Relaxed crystal structures

K2VOF5 (I4mm), relaxed in r2SCAN:
{"group": "I4mm", "cell": {"a": 5.697, "c": 8.475}, "sites": [["K", "4b", 0, 0.5, 0.245], ["V", "2a", 0, 0, 0.0037], ["O", "2a", 0, 0, 0.1941], ["F", "2a", 0, 0, 0.7704], ["F", "8c", 0.2261, 0.2261, -0.0189]]}

Cs2VOF5 (I4mm), relaxed in r2SCAN:
{"group": "I4mm", "cell": {"a": 6.279, "c": 9.195}, "sites": [["Cs", "4b", 0, 0.5, 0.245], ["V", "2a", 0, 0, 0.0054], ["O", "2a", 0, 0, 0.1809], ["F", "2a", 0, 0, 0.7908], ["F", "8c", 0.2062, 0.2062, -0.0139]]}

Cs2VOCl5 (I4mm), relaxed in r2SCAN:
{"group": "I4mm", "cell": {"a": 7.06, "c": 10.616}, "sites": [["Cs", "4b", 0, 0.5, 0.245], ["V", "2a", 0, 0, 0.0148], ["O", "2a", 0, 0, 0.1639], ["Cl", "2a", 0, 0, 0.7712], ["Cl", "8c", 0.2312, 0.2312, -0.0052]]}

Cs2VOF5 (Cm), relaxed in r2SCAN:
{"group": "Cm", "cell": {"a": 10.719, "b": 6.142, "c": 4.965, "beta": 90.23}, "sites": [["Cs", "2a", 0.3333, 0, 0.7], ["Cs", "2a", 0.672, 0, 0.3001], ["V", "2a", 0.0072, 0, 0.0111], ["O", "2a", 0.1314, 0, 0.194], ["F", "2a", 0.8498, 0, 0.7948], ["F", "4b", 0.9261, 0.2167, 0.1987], ["F", "4b", 0.0624, 0.2107, 0.776]]}

Rb2VOF5 (I4mm), relaxed in r2SCAN:
{"group": "I4mm", "cell": {"a": 5.952, "c": 8.759}, "sites": [["Rb", "4b", 0, 0.5, 0.245], ["V", "2a", 0, 0, 0.0054], ["O", "2a", 0, 0, 0.1897], ["F", "2a", 0, 0, 0.7802], ["F", "8c", 0.2171, 0.2171, -0.0154]]}

RbVNF3 (P4mm), relaxed in r2SCAN:
{"group": "P4mm", "cell": {"a": 3.795, "c": 6.812}, "sites": [["Rb", "1b", 0.5, 0.5, 0.52], ["V", "1a", 0, 0, -0.0231], ["N", "1a", 0, 0, 0.2056], ["F", "1a", 0, 0, 0.6606], ["F", "2c", 0.5, 0, -0.0716]]}

CsVNF3 (R3m), relaxed in r2SCAN:
{"group": "R3m", "cell": {"a": 7.829, "c": 17.823}, "sites": [["Cs", "3a", "-1/3", "1/3", 0], ["V", "3a", 0, 0, 0.4094], ["N", "3a", 0, 0, 0.4967], ["F", "9b", 0.1261, -0.1261, 0.3777]]}

Cs2VOF5 (I4mm), relaxed in PBEsol:
{"group": "I4mm", "cell": {"a": 6.223, "c": 9.211}, "sites": [["Cs", "4b", 0, 0.5, 0.245], ["V", "2a", 0, 0, 0.0041], ["O", "2a", 0, 0, 0.1802], ["F", "2a", 0, 0, 0.7898], ["F", "8c", 0.2079, 0.2079, -0.0152]]}
